Relaxed structures from a DFT study of the I2 stacking fault on (0001) in a random wurtzite Zn0.833Cd0.167O alloy

They can include metastable forms and reference structures, such as a clean host or a free molecule. Learned potentials proposed many of the starting structures, and made any amorphous part.

The alloy (Cd12O72Zn60), relaxed in r2SCAN:
144
Lattice="9.8894 -5.7097 0 0 11.4193 0 1.6482 -0.9516 15.8993" pbc="T T T"
Cd 8.226 0.875 0.212
Zn 6.467 3.881 0.235
Cd 0.027 9.566 0.237
Zn 8.201 -4.672 0.293
Zn 0.043 3.724 0.303
Zn 1.757 6.604 0.347
Zn 4.931 6.69 0.291
Zn 6.593 -1.964 0.383
Zn 3.345 -1.902 0.358
Zn 1.639 0.973 0.353
Zn 4.878 0.954 0.376
Zn 3.288 3.843 0.35
O 6.452 3.882 2.185
O 8.207 -4.554 2.261
O 3.305 -1.886 2.333
O 9.906 -1.936 2.286
O 1.573 0.939 2.328
O 4.788 0.882 2.341
O 3.269 3.818 2.342
O 1.747 6.613 2.337
O 4.926 6.721 2.279
O 6.58 -1.872 2.363
O 8.452 0.831 2.403
O 10.051 3.716 2.424
Zn 3.212 1.91 2.911
Zn 1.61 4.731 2.933
Zn 4.891 4.829 2.879
Zn 3.31 7.663 2.944
Zn 6.538 -3.768 2.962
Zn 9.876 -3.785 2.976
Zn 4.931 -0.968 2.995
Zn 8.274 -1.039 2.977
Zn 1.707 -0.924 3
Zn 10.018 1.845 3.003
Cd 6.627 1.865 2.976
Cd 8.25 4.805 2.986
O 5.111 4.83 4.831
O 3.17 1.841 4.887
O 1.463 4.667 4.918
O 6.543 7.604 4.947
O 3.285 7.82 4.924
O 9.826 -3.826 4.969
O 8.204 -1.031 4.968
O 1.647 -0.875 4.983
O 4.956 -0.926 4.996
O 9.961 1.91 5.003
O 6.805 1.788 5.153
O 8.285 4.758 5.175
Zn 9.786 0.008 5.54
Cd 3.26 5.731 5.543
Zn 8.182 -2.907 5.582
Zn 4.959 -2.819 5.617
Zn 3.306 0.004 5.606
Zn 1.593 2.802 5.564
Zn 1.638 8.674 5.599
Zn 9.922 -5.677 5.671
Zn 6.619 -0.09 5.687
Cd 4.955 2.824 5.66
Zn 8.354 2.855 5.704
Zn 6.637 5.746 5.653
O 9.705 0.09 7.513
O 1.825 2.772 7.538
O 8.053 -2.972 7.556
O 3.344 0.039 7.599
O 6.59 5.686 7.635
O 4.921 8.527 7.611
O 1.641 8.803 7.588
O 9.907 -5.628 7.658
O 6.552 -0.056 7.684
O 8.258 2.911 7.686
O 3.44 5.605 7.72
O 5.011 2.823 7.845
Cd 9.876 -1.966 8.196
Zn 3.348 -1.843 8.202
Zn 8.134 1.018 8.235
Cd 1.643 6.725 8.245
Zn 6.541 -1.947 8.285
Zn 1.702 0.932 8.261
Zn 4.954 0.923 8.33
Zn 3.345 3.749 8.339
Zn 6.627 3.836 8.326
Zn 9.861 3.906 8.279
Zn 8.213 6.617 8.266
Zn 4.997 6.653 8.293
O 3.469 -1.811 10.168
O 8.114 1.067 10.208
O 8.208 6.633 10.246
O 6.629 -1.918 10.284
O 1.646 0.92 10.25
O 4.929 0.975 10.325
O 3.279 3.77 10.312
O 6.564 3.863 10.307
O 9.753 3.901 10.252
O 4.975 6.658 10.277
O 9.915 -2.098 10.368
O 1.771 6.595 10.41
Zn 6.574 0.001 10.835
Zn 9.861 -5.652 10.901
Zn 8.228 -2.933 10.901
Zn 3.295 0.019 10.872
Zn 4.954 2.883 10.885
Zn 8.177 2.911 10.918
Zn 3.391 5.649 10.938
Zn 6.592 5.729 10.943
Zn 4.97 8.545 10.867
Cd 9.801 -0.036 11.036
Zn 1.699 2.78 10.964
Cd 1.684 8.678 11.002
O 3.143 -0.106 12.834
O 6.738 0.07 12.788
O 4.797 8.47 12.834
O 8.392 -2.978 12.858
O 1.717 2.798 12.949
O 8.214 2.893 12.917
O 4.943 3.038 12.858
O 3.321 5.68 12.922
O 9.873 5.695 12.892
O 6.593 5.763 12.927
O 9.889 -0.047 13.241
O 1.587 8.55 13.2
Cd 4.907 0.978 13.547
Zn 6.578 3.874 13.536
Cd 6.61 -1.955 13.563
Zn 9.947 -2.024 13.574
Zn 1.608 0.905 13.558
Zn 8.239 1.025 13.592
Zn 3.293 3.823 13.592
Zn 9.816 3.847 13.583
Zn 1.719 6.608 13.574
Zn 4.923 6.636 13.575
Zn 8.256 6.62 13.572
Zn 3.294 9.499 13.574
O 9.898 -2.18 15.538
O 3.518 -1.785 15.52
O 1.657 0.889 15.541
O 6.491 3.875 15.524
O 1.853 6.552 15.526
O 8.194 6.665 15.55
O 8.06 1.042 15.564
O 3.294 3.774 15.583
O 9.715 3.925 15.56
O 4.965 6.699 15.565
O 6.647 -1.892 15.741
O 4.917 0.997 15.733

The alloy (Cd12O72Zn60), relaxed in r2SCAN:
144
Lattice="9.8894 -5.7097 0 0 11.4193 0 -1.6482 -0.9516 15.897" pbc="T T T"
Cd 8.228 0.874 0.232
Cd 0.031 9.574 0.204
Zn 8.199 -4.671 0.27
Zn 0.055 3.727 0.314
Zn 3.306 3.829 0.345
Zn 6.459 3.889 0.271
Zn 1.753 6.611 0.318
Zn 4.932 6.675 0.324
Zn 6.593 -1.976 0.364
Zn 3.343 -1.916 0.369
Zn 4.889 0.944 0.356
Zn 1.666 0.968 0.374
O 8.204 -4.53 2.23
O 6.43 3.912 2.227
O 3.295 -1.932 2.348
O 6.578 -1.897 2.339
O 4.819 0.845 2.312
O 0.042 3.802 2.309
O 3.302 3.785 2.327
O 1.709 6.645 2.296
O 4.924 6.685 2.317
O 8.435 0.843 2.434
O 1.631 0.946 2.361
O 0.162 9.475 2.389
Zn 0.001 1.922 2.919
Zn 3.288 1.897 2.949
Zn 1.675 4.762 2.885
Zn 6.539 -3.777 2.971
Zn 4.928 -1 2.964
Zn 8.257 -1.048 2.955
Zn 1.721 -0.932 3.021
Cd 6.606 1.885 2.985
Zn 4.865 4.811 2.988
Cd 8.254 4.837 2.965
Zn 0.113 7.609 2.977
Zn 3.29 7.612 2.966
O 1.799 4.824 4.842
O 8.065 -1.074 4.942
O -0.125 1.808 4.884
O 3.494 1.813 4.929
O 6.517 -3.83 4.964
O 4.916 -0.999 4.959
O 1.674 -0.905 5.015
O 4.964 4.768 4.978
O 3.256 7.622 4.95
O -0.001 7.824 4.964
O 8.212 4.824 5.15
O 6.651 1.918 5.177
Zn 4.888 -2.876 5.577
Zn 8.186 -2.945 5.568
Zn 3.336 -0.025 5.639
Zn 6.513 -0.016 5.587
Cd 1.673 2.803 5.625
Zn 4.99 2.891 5.641
Cd -0.041 5.728 5.554
Zn 3.343 5.749 5.607
Zn 1.676 8.618 5.627
Zn 0.016 -0.01 5.65
Zn 8.252 2.942 5.696
Zn 6.553 5.739 5.667
O 4.754 -2.956 7.55
O 8.42 -2.967 7.54
O 0.051 0.031 7.636
O 3.262 -0.019 7.639
O 6.412 0.062 7.558
O 4.926 2.928 7.627
O 3.296 5.69 7.594
O 1.636 8.54 7.622
O 8.238 3.076 7.681
O 0.148 5.596 7.731
O 6.571 5.783 7.653
O 1.714 2.818 7.81
Cd 6.591 -1.998 8.216
Zn 4.849 1.039 8.217
Zn 0.062 9.571 8.237
Zn 8.273 -4.808 8.259
Zn 3.253 -1.909 8.267
Zn 1.662 0.929 8.332
Cd 8.24 0.985 8.28
Zn 0.048 3.733 8.329
Zn 3.311 3.85 8.31
Zn 6.538 3.894 8.271
Zn 4.895 6.634 8.267
Zn 1.707 6.657 8.279
O 4.811 1.08 10.189
O 6.436 3.905 10.246
O 4.903 6.641 10.245
O 0.177 9.61 10.198
O 8.228 -4.794 10.25
O 3.336 -1.904 10.271
O 1.633 0.981 10.324
O -0.021 3.767 10.305
O 3.258 3.868 10.288
O 1.677 6.659 10.265
O 6.619 -2.1 10.386
O 8.36 0.883 10.448
Zn 3.279 0.01 10.833
Zn 4.925 -2.927 10.905
Zn -0.006 0.027 10.873
Zn 1.655 2.889 10.885
Zn 4.865 2.916 10.917
Zn 0.099 5.646 10.94
Zn 3.29 5.73 10.937
Zn 6.554 5.769 10.903
Zn 1.683 8.543 10.864
Zn 8.294 -2.935 10.97
Cd 6.485 -0.034 11.031
Cd 8.262 2.978 10.994
O -0.153 -0.103 12.835
O 3.452 0.074 12.785
O 1.506 8.465 12.832
O 5.095 -2.977 12.863
O 4.915 2.892 12.911
O 1.65 3.041 12.854
O 0.03 5.676 12.926
O 6.578 5.697 12.896
O 3.297 5.758 12.917
O 8.313 -2.915 12.955
O 6.588 -0.049 13.237
O 8.181 2.846 13.199
Cd 1.614 0.978 13.535
Zn 3.285 3.876 13.54
Zn 8.206 -4.806 13.57
Cd 3.311 -1.952 13.559
Zn 6.654 -2.022 13.576
Zn 8.308 0.898 13.554
Zn 4.948 1.03 13.602
Zn 0 3.82 13.594
Zn 6.514 3.845 13.582
Zn 1.634 6.633 13.577
Zn 4.954 6.617 13.567
Zn 0.005 9.499 13.567
O 6.611 -2.18 15.544
O 0.237 -1.783 15.517
O 3.201 3.874 15.521
O -1.456 6.553 15.509
O 4.886 6.653 15.542
O 8.269 -4.823 15.558
O 4.775 1.052 15.575
O 0.009 3.767 15.584
O 6.407 3.921 15.559
O 1.681 6.69 15.564
O 3.347 -1.906 15.734
O 1.633 0.989 15.717

The alloy (Cd12O72Zn60), relaxed in r2SCAN:
144
Lattice="9.8894 -5.7097 0 0 11.4193 0 0 1.9032 15.8953" pbc="T T T"
Cd 8.21 0.871 0.181
Zn 6.467 3.879 0.247
Cd 0.034 9.558 0.247
Zn 8.21 -4.672 0.295
Zn 0.041 3.73 0.298
Zn 1.753 6.602 0.335
Zn 4.95 6.67 0.303
Zn 3.345 9.512 0.349
Zn 6.598 -1.971 0.385
Zn 1.652 0.986 0.367
Zn 4.868 0.955 0.38
Zn 3.297 3.84 0.365
O 6.464 3.884 2.196
O 4.754 0.868 2.342
O 1.602 0.977 2.344
O 0.009 3.805 2.279
O 1.726 6.623 2.325
O 4.977 6.667 2.29
O 8.235 6.871 2.262
O 3.291 9.505 2.324
O 6.578 -1.889 2.367
O 8.387 0.831 2.371
O 3.287 3.82 2.354
O 0.182 9.415 2.443
Zn 1.623 4.738 2.916
Zn 3.343 7.616 2.887
Zn 4.915 -0.989 2.969
Zn 8.262 -1.028 2.985
Zn 3.233 1.933 2.989
Cd 6.581 1.866 2.985
Zn 0.001 1.958 2.97
Zn 4.91 4.793 2.955
Cd 8.269 4.807 2.969
Zn 0.076 7.525 2.972
Zn 6.566 7.641 2.983
Zn 1.722 10.522 2.977
O 3.469 7.67 4.843
O 1.509 4.674 4.885
O 5.133 4.653 4.924
O 9.859 -3.753 4.954
O 4.916 -0.952 4.961
O 8.179 -0.988 4.981
O 9.731 1.808 4.965
O 3.296 1.952 4.991
O 6.621 7.597 4.973
O 1.66 10.699 4.955
O 6.566 1.855 5.171
O 8.295 4.773 5.162
Cd 1.64 8.604 5.549
Zn 8.229 -2.856 5.624
Zn 6.551 -0.06 5.624
Zn 9.83 -0.067 5.575
Zn 3.343 0.061 5.62
Zn 1.623 2.839 5.603
Zn 8.191 2.859 5.648
Cd 3.308 5.653 5.625
Zn 6.629 5.726 5.646
Zn 5.013 8.591 5.608
Zn 0.009 11.528 5.641
Zn 4.938 2.83 5.676
O 0.174 5.609 7.549
O 8.235 -2.801 7.614
O 6.409 -0.122 7.596
O 3.291 -0.022 7.616
O 1.681 2.886 7.593
O 8.089 2.949 7.618
O 6.569 5.774 7.628
O 4.956 8.536 7.595
O 0.003 11.667 7.623
O 4.891 2.839 7.674
O 1.814 8.463 7.728
O 3.354 5.674 7.809
Cd 8.237 0.875 8.223
Zn 1.716 1.014 8.217
Zn 0.026 3.762 8.246
Zn 6.489 3.889 8.235
Zn 6.565 -1.959 8.269
Zn 4.906 0.941 8.278
Zn 3.28 3.785 8.329
Zn 1.693 6.602 8.327
Zn 4.955 6.697 8.312
Zn 8.188 6.737 8.255
Zn 3.377 9.516 8.28
Cd 0.04 9.592 8.283
O 6.558 -1.935 10.246
O 9.876 -1.941 10.239
O 1.825 1.046 10.18
O 6.453 3.937 10.206
O 8.09 6.755 10.23
O 4.98 0.949 10.28
O 3.269 3.838 10.32
O 1.628 6.629 10.303
O 4.906 6.724 10.291
O 3.333 9.518 10.268
O 8.267 0.757 10.396
O 0.131 9.461 10.45
Zn 4.917 2.865 10.83
Zn 8.207 -2.803 10.902
Zn 6.571 -0.078 10.897
Zn 3.326 -0.018 10.871
Zn 1.638 2.878 10.871
Zn 3.3 5.744 10.882
Zn 6.517 5.777 10.918
Zn 1.754 8.505 10.942
Zn 4.942 8.585 10.944
Cd 8.144 2.83 11.02
Zn 0.055 5.629 10.961
Cd 0.025 11.553 11.003
O 3.152 -0.096 12.842
O 1.492 2.748 12.832
O 5.086 2.927 12.782
O 8.227 -2.874 12.891
O 6.737 -0.128 12.856
O 0.075 5.649 12.946
O 6.567 5.753 12.913
O 3.297 5.896 12.851
O 1.681 8.533 12.928
O 4.947 8.615 12.926
O 8.236 2.81 13.234
O 9.829 5.699 13.201
Cd 3.256 3.836 13.54
Zn 4.93 6.727 13.537
Zn 9.85 -1.951 13.561
Zn 6.609 -1.947 13.571
Zn 8.299 0.829 13.554
Zn 1.647 0.936 13.578
Cd 4.965 0.906 13.566
Zn 6.586 3.883 13.584
Zn 1.647 6.675 13.593
Zn 8.169 6.7 13.593
Zn 0.07 9.463 13.559
Zn 3.282 9.489 13.582
O 6.552 -1.907 15.548
O 8.247 0.668 15.519
O 1.869 1.077 15.527
O 0.017 3.745 15.544
O 4.847 6.72 15.518
O 0.199 9.405 15.516
O 6.397 3.9 15.556
O 1.654 6.623 15.583
O 8.073 6.774 15.57
O 3.331 9.541 15.574
O 5.002 0.961 15.744
O 3.27 3.858 15.72

The alloy (Cd12O72Zn60), relaxed in r2SCAN:
144
Lattice="9.8894 -5.7097 0 0 11.4193 0 -1.6482 0.9516 15.9001" pbc="T T T"
Cd 8.211 0.873 0.202
Zn 6.463 3.884 0.245
Cd 0.029 9.575 0.21
Zn 8.212 -4.672 0.283
Zn 0.044 3.718 0.297
Zn 4.941 6.686 0.293
Zn 6.6 -1.968 0.381
Zn 3.351 -1.909 0.356
Zn 4.881 0.947 0.362
Zn 1.639 0.968 0.366
Zn 3.293 3.841 0.376
Zn 1.761 6.609 0.351
O 8.243 -4.554 2.246
O 6.444 3.9 2.198
O 3.322 -1.917 2.332
O 1.584 0.926 2.343
O 4.794 0.855 2.319
O 0.02 3.771 2.278
O 1.743 6.632 2.346
O 4.962 6.708 2.279
O 6.597 -1.883 2.361
O 8.4 0.844 2.397
O 3.279 3.806 2.373
O 0.165 9.451 2.392
Zn 3.231 1.881 2.915
Zn 1.608 4.738 2.919
Zn 4.891 4.836 2.923
Zn 0.094 7.575 2.941
Zn 6.58 -3.779 2.954
Zn 4.942 -0.984 2.985
Zn 8.288 -1.034 2.968
Zn 1.731 -0.948 2.992
Zn 0.004 1.928 2.995
Cd 6.584 1.887 2.991
Cd 8.254 4.812 2.977
Zn 3.347 7.634 2.954
O 6.654 -3.827 4.931
O 3.276 1.729 4.884
O 1.46 4.681 4.874
O 5.081 4.86 4.888
O -0.134 7.722 4.903
O 3.465 7.715 4.927
O 1.702 -0.96 4.973
O 8.217 -0.992 4.954
O 4.993 -0.948 4.983
O -0.016 1.862 4.984
O 6.567 1.915 5.188
O 8.253 4.769 5.167
Zn 8.254 0.908 5.531
Zn 6.598 -1.952 5.559
Zn 3.349 -1.853 5.627
Zn 1.63 0.923 5.599
Zn 4.909 0.926 5.622
Zn -0.082 3.748 5.638
Cd 3.311 3.785 5.587
Cd 1.655 6.711 5.633
Zn 5.02 6.702 5.6
Zn 0.054 9.555 5.59
Zn 8.239 -4.748 5.672
Zn 6.589 3.837 5.662
O 6.584 -2.13 7.533
O 8.423 0.835 7.493
O 3.336 -1.863 7.625
O 1.659 1.013 7.59
O 4.778 1.06 7.605
O -0.027 3.762 7.632
O 6.427 3.905 7.635
O 4.894 6.657 7.584
O 0.215 9.622 7.567
O 8.232 6.625 7.663
O 3.207 3.872 7.769
O 1.667 6.692 7.816
Cd 6.568 -0.048 8.187
Zn 0.044 0.054 8.208
Cd 8.284 2.888 8.187
Zn 4.914 8.523 8.242
Zn 8.236 -2.903 8.273
Zn 3.237 0.02 8.269
Zn 1.608 2.861 8.299
Zn 4.855 2.917 8.277
Zn 0.06 5.64 8.301
Zn 3.311 5.747 8.349
Zn 6.534 5.772 8.263
Zn 1.721 8.604 8.311
O 0.158 0.094 10.178
O 4.83 2.962 10.249
O 6.441 5.804 10.243
O 4.902 8.54 10.229
O 8.219 -2.886 10.261
O 3.319 0.006 10.277
O 1.617 2.893 10.301
O -0.008 5.669 10.284
O 3.266 5.762 10.328
O 1.678 8.574 10.294
O 6.615 -0.194 10.366
O 8.384 2.778 10.368
Zn 3.26 1.923 10.841
Zn 6.546 -3.752 10.903
Zn 1.668 -0.957 10.873
Zn 4.92 -1.022 10.885
Zn -0.012 1.928 10.866
Zn 1.652 4.788 10.905
Zn 4.877 4.812 10.935
Zn 0.102 7.543 10.937
Zn 3.293 7.636 10.946
Zn 8.294 -1.02 10.952
Cd 6.535 1.865 11.035
Cd 8.26 4.853 10.984
O 5.091 -1.074 12.845
O -0.154 1.802 12.828
O 3.423 1.981 12.794
O 1.499 10.373 12.84
O 8.313 -1.002 12.941
O 4.912 4.8 12.928
O 1.64 4.943 12.87
O 0.02 7.581 12.921
O 6.572 7.6 12.891
O 3.295 7.665 12.93
O 6.589 1.859 13.243
O 8.178 4.742 13.19
Zn 8.2 -2.897 13.548
Zn 3.278 5.779 13.547
Zn 6.648 -0.122 13.565
Cd 3.314 -0.05 13.558
Zn 8.31 2.801 13.581
Cd 1.597 2.884 13.569
Zn 4.936 2.928 13.587
Zn -0.008 5.729 13.607
Zn 6.518 5.751 13.582
Zn 1.624 8.539 13.575
Zn 4.956 8.527 13.571
Zn -0.005 11.406 13.566
O 8.261 -2.92 15.532
O 6.605 -0.279 15.529
O 0.234 0.121 15.514
O 3.19 5.775 15.531
O -1.448 8.451 15.534
O 4.904 8.566 15.547
O 4.757 2.952 15.56
O 0.004 5.678 15.597
O 6.412 5.828 15.557
O 1.674 8.595 15.566
O 3.356 0.003 15.734
O 1.618 2.902 15.751

The alloy (Cd12O72Zn60), relaxed in r2SCAN:
144
Lattice="9.8894 -5.7097 0 0 11.4193 0 0 -1.9032 15.9024" pbc="T T T"
Cd 8.211 0.874 0.19
Zn 6.459 3.884 0.239
Cd 0.036 9.567 0.205
Zn 8.207 -4.674 0.282
Zn 0.041 3.719 0.3
Zn 4.949 6.681 0.301
Zn 6.604 -1.969 0.384
Zn 3.348 -1.908 0.354
Zn 4.874 0.949 0.356
Zn 1.645 0.961 0.366
Zn 3.304 3.835 0.377
Zn 1.761 6.614 0.353
O 8.225 -4.554 2.247
O 6.428 3.903 2.187
O 3.306 -1.913 2.33
O 1.587 0.904 2.344
O 4.775 0.861 2.308
O 0.011 3.773 2.284
O 4.979 6.706 2.289
O 6.6 -1.874 2.366
O 8.395 0.843 2.384
O 3.298 3.792 2.373
O 1.743 6.641 2.352
O 0.164 9.426 2.389
Zn 3.22 1.872 2.943
Zn 1.626 4.733 2.875
Cd 8.254 4.797 2.94
Zn 3.361 7.637 2.938
Zn 6.581 -3.761 2.985
Zn 1.71 -0.967 3.021
Zn 4.932 -0.978 2.96
Zn 8.284 -1.018 2.987
Zn 0.004 1.913 2.96
Cd 6.575 1.885 2.96
Zn 4.897 4.838 2.953
Zn 0.078 7.562 2.966
O 1.51 4.675 4.824
O 9.869 -3.88 4.943
O 4.962 -0.928 4.944
O 3.237 1.708 4.916
O 9.728 1.965 4.941
O 5.089 4.879 4.924
O 3.513 7.728 4.907
O 6.672 -3.762 4.975
O 1.642 -1.011 5.011
O 8.226 -0.951 4.985
O 6.511 1.925 5.139
O 8.238 4.735 5.118
Zn 9.844 -1.979 5.52
Cd 1.698 6.708 5.548
Zn 8.242 -4.787 5.619
Zn 6.572 -1.869 5.577
Zn 3.344 -1.849 5.608
Zn 1.591 0.883 5.623
Zn 4.892 0.919 5.636
Zn 8.174 0.949 5.599
Cd 3.324 3.772 5.608
Zn 5.049 6.726 5.631
Zn 6.593 3.819 5.679
Zn 9.878 3.795 5.653
O 0.155 3.707 7.474
O 8.233 -4.959 7.587
O 3.326 -1.834 7.598
O 6.442 -1.782 7.563
O 1.611 0.915 7.622
O 4.84 1.012 7.622
O 8.106 1.032 7.588
O 4.997 6.701 7.628
O 6.531 3.804 7.656
O 1.869 6.779 7.721
O 0.007 9.459 7.657
O 3.304 3.832 7.797
Cd 8.205 -2.88 8.224
Zn 6.489 0.09 8.204
Zn 8.191 2.898 8.248
Cd 0.035 5.737 8.245
Zn 9.888 -5.771 8.268
Zn 4.907 -2.829 8.254
Zn 3.261 0.027 8.269
Zn 1.687 2.795 8.284
Zn 4.938 2.858 8.325
Zn 3.4 5.729 8.336
Zn 6.57 5.67 8.276
Zn 1.713 8.653 8.253
O 6.463 0.121 10.183
O 8.103 2.941 10.235
O 1.826 8.679 10.219
O 9.873 -5.737 10.262
O 4.979 -2.848 10.265
O 3.272 0.055 10.272
O 1.63 2.822 10.271
O 4.909 2.894 10.307
O 3.339 5.708 10.318
O 6.557 5.684 10.259
O 8.26 -3.034 10.395
O 0.132 5.629 10.42
Zn 4.908 -0.926 10.812
Zn 6.568 -3.877 10.9
Zn 1.649 -0.901 10.875
Zn 3.289 1.942 10.897
Zn 6.529 1.958 10.915
Zn 8.207 4.805 10.906
Zn 3.333 7.603 10.878
Cd 8.143 -0.967 11.04
Zn 0.052 1.838 10.957
Zn 1.754 4.688 10.952
Zn 4.952 4.761 10.953
Cd 0.034 7.719 10.992
O 1.502 -1.044 12.835
O 5.082 -0.87 12.767
O 3.16 7.518 12.847
O 6.74 -3.928 12.858
O 0.078 1.852 12.947
O 6.566 1.944 12.911
O 3.289 2.09 12.862
O 1.679 4.722 12.935
O 8.228 4.742 12.896
O 4.951 4.804 12.935
O 8.238 -0.994 13.246
O 9.833 1.889 13.198
Zn 4.93 2.919 13.542
Zn 9.853 -5.752 13.559
Zn 8.301 -2.976 13.563
Cd 4.967 -2.892 13.563
Cd 3.261 0.032 13.561
Zn 6.585 0.077 13.584
Zn 1.646 2.871 13.621
Zn 8.169 2.893 13.583
Zn 0.074 5.655 13.573
Zn 3.284 5.683 13.583
Zn 6.61 5.67 13.573
Zn 1.653 8.554 13.561
O 8.255 -3.135 15.528
O 1.883 -2.736 15.51
O 0.02 -0.068 15.544
O 4.838 2.921 15.525
O 0.202 5.591 15.527
O 6.552 5.712 15.549
O 6.4 0.097 15.554
O 1.657 2.82 15.612
O 8.063 2.968 15.559
O 3.329 5.737 15.576
O 5.006 -2.853 15.74
O 3.263 0.047 15.739

The alloy (Cd12O72Zn60), relaxed in r2SCAN:
144
Lattice="9.8894 -5.7097 0 0 11.4193 0 1.6482 0.9516 15.8978" pbc="T T T"
Cd 8.212 0.868 0.193
Zn 6.457 3.885 0.244
Cd 0.033 9.571 0.206
Zn 8.207 -4.668 0.279
Zn 0.042 3.716 0.299
Zn 4.95 6.682 0.304
Zn 6.61 -1.968 0.379
Zn 4.879 0.95 0.353
Zn 1.649 0.963 0.369
Zn 3.303 3.832 0.38
Zn 1.76 6.609 0.365
Zn 3.354 9.514 0.362
O 6.424 3.911 2.191
O 8.225 6.88 2.242
O 9.897 -1.938 2.281
O 1.593 0.911 2.348
O 4.783 0.864 2.307
O 4.979 6.709 2.287
O 3.319 9.514 2.338
O 6.613 -1.868 2.358
O 8.396 0.846 2.387
O 10.048 3.73 2.393
O 3.293 3.789 2.379
O 1.738 6.632 2.369
Zn 1.618 4.716 2.893
Cd 8.245 4.817 2.939
Zn 3.362 7.64 2.928
Zn 9.895 -3.794 2.965
Zn 4.955 -0.972 2.962
Zn 8.29 -1.014 3
Zn 3.231 1.869 2.953
Cd 6.58 1.893 2.96
Zn 9.961 1.864 2.96
Zn 4.888 4.841 2.953
Zn 6.58 7.669 2.984
Zn 1.715 10.458 3.014
O 1.483 4.625 4.845
O 9.877 -3.891 4.944
O 5.022 -0.92 4.946
O 3.266 1.688 4.929
O 9.722 1.995 4.938
O 5.06 4.887 4.923
O 3.499 7.731 4.895
O 8.243 -0.934 4.997
O 6.649 7.675 4.968
O 1.656 10.405 5.005
O 6.533 1.964 5.138
O 8.208 4.799 5.118
Cd 1.684 6.689 5.485
Zn 9.817 -2.009 5.573
Zn 6.612 -1.871 5.623
Zn 1.603 0.878 5.618
Zn 4.941 0.925 5.644
Zn 8.179 0.969 5.609
Cd 3.319 3.758 5.62
Zn 9.852 3.84 5.609
Zn 5.033 6.733 5.627
Zn 8.224 6.688 5.646
Zn 3.381 9.583 5.561
Zn 6.58 3.858 5.681
O 9.879 -2.151 7.543
O 3.499 9.634 7.534
O 6.628 -1.864 7.622
O 1.63 0.894 7.621
O 4.958 1.004 7.632
O 8.108 1.049 7.6
O 9.75 3.894 7.596
O 1.822 6.571 7.649
O 4.961 6.692 7.619
O 8.178 6.669 7.624
O 6.497 3.87 7.661
O 3.281 3.763 7.812
Cd 9.86 -0.083 8.229
Zn 3.33 0.056 8.209
Zn 8.148 2.927 8.215
Zn 9.819 5.761 8.246
Zn 5.005 8.58 8.245
Zn 8.197 -2.891 8.264
Zn 6.554 0.017 8.265
Zn 1.635 2.773 8.291
Zn 4.95 2.851 8.332
Zn 3.4 5.673 8.331
Zn 6.571 5.739 8.286
Cd 1.699 8.646 8.26
O 8.193 -2.879 10.246
O 3.449 0.09 10.178
O 8.119 2.969 10.197
O 9.732 5.803 10.229
O 4.964 8.558 10.238
O 6.622 -0.007 10.276
O 1.621 2.812 10.282
O 4.938 2.885 10.331
O 3.31 5.687 10.312
O 6.542 5.759 10.271
O 9.917 -0.198 10.408
O 1.79 8.516 10.433
Zn 4.964 -0.975 10.849
Zn 6.581 1.908 10.838
Zn 9.835 -3.757 10.911
Zn 8.216 -1.026 10.905
Zn 3.295 1.929 10.865
Zn 4.955 4.782 10.916
Zn 8.157 4.816 10.902
Zn 6.575 7.627 10.923
Cd 9.814 1.877 11.023
Zn 1.721 4.687 10.954
Zn 3.4 7.557 10.96
Cd 1.657 10.6 11.016
O 4.799 -1.059 12.822
O 3.147 1.793 12.828
O 6.738 1.972 12.79
O 9.87 -3.826 12.898
O 8.387 -1.078 12.86
O 1.733 4.7 12.948
O 8.208 4.799 12.901
O 4.945 4.939 12.877
O 3.328 7.577 12.94
O 6.589 7.66 12.91
O 9.891 1.859 13.236
O 1.585 10.452 13.216
Zn 6.58 5.779 13.543
Zn 8.249 -2.899 13.565
Cd 6.604 -0.056 13.558
Zn 9.953 -0.124 13.552
Zn 3.303 -0.021 13.564
Zn 1.613 2.806 13.551
Cd 4.904 2.874 13.553
Zn 8.241 2.932 13.581
Zn 3.297 5.723 13.62
Zn 9.807 5.746 13.587
Zn 1.721 8.506 13.578
Zn 4.93 8.536 13.588
O 8.197 -2.852 15.54
O 9.907 -0.281 15.518
O 3.535 0.116 15.512
O 1.673 2.784 15.538
O 6.486 5.778 15.524
O 1.852 8.446 15.534
O 8.056 2.955 15.553
O 3.306 5.675 15.613
O 9.707 5.826 15.561
O 4.975 8.593 15.579
O 6.657 0.002 15.735
O 4.914 2.901 15.734
